Relaxed point defects in Fe2GeSi (P4/mmm)

Each is one defect in a periodic cell, named by the atoms that it adds and removes. Nearby atoms may have rearranged, and its site needn't be the most stable one. Unless it was free, the lattice is the bulk crystal's, which may come from another functional.

One interstitial H atom (Fe16Ge8HSi8, net moment 0.2 μB), relaxed in r2SCAN with the lattice free:
33
Lattice="-5.585 -5.5786 0 0 11.1572 0 0 27.8931 -5.7744" pbc="T T T"
Ge -1.396 26.484 -5.76
Ge -4.186 29.271 -5.769
Ge -4.185 32.063 -5.76
Ge -1.395 34.85 -5.769
Fe -5.583 16.721 -4.278
Fe -5.583 19.517 -4.268
Fe -2.781 19.5 -4.275
Fe -5.583 22.32 -4.272
Fe -2.778 22.281 -4.294
Fe -5.583 25.12 -4.348
Fe -2.799 25.078 -4.275
Fe -2.802 27.86 -4.294
Si -4.072 12.459 -2.893
H -5.583 13.453 -2.893
Si -1.395 15.319 -2.893
Si -4.165 15.353 -2.893
Si -1.508 18.038 -2.893
Si -4.199 18.113 -2.893
Si -4.185 20.897 -2.893
Si -1.416 20.931 -2.893
Si -1.381 23.691 -2.893
Fe -2.802 5.545 -1.492
Fe -5.583 5.564 -1.508
Fe -2.781 8.342 -1.511
Fe -5.583 8.359 -1.518
Fe -2.778 11.124 -1.492
Fe -5.583 11.163 -1.514
Fe -2.799 13.921 -1.511
Fe -5.583 2.805 -1.438
Ge -4.185 -1.409 -0.026
Ge -1.395 1.378 -0.017
Ge -1.396 4.17 -0.026
Ge -4.186 6.957 -0.017
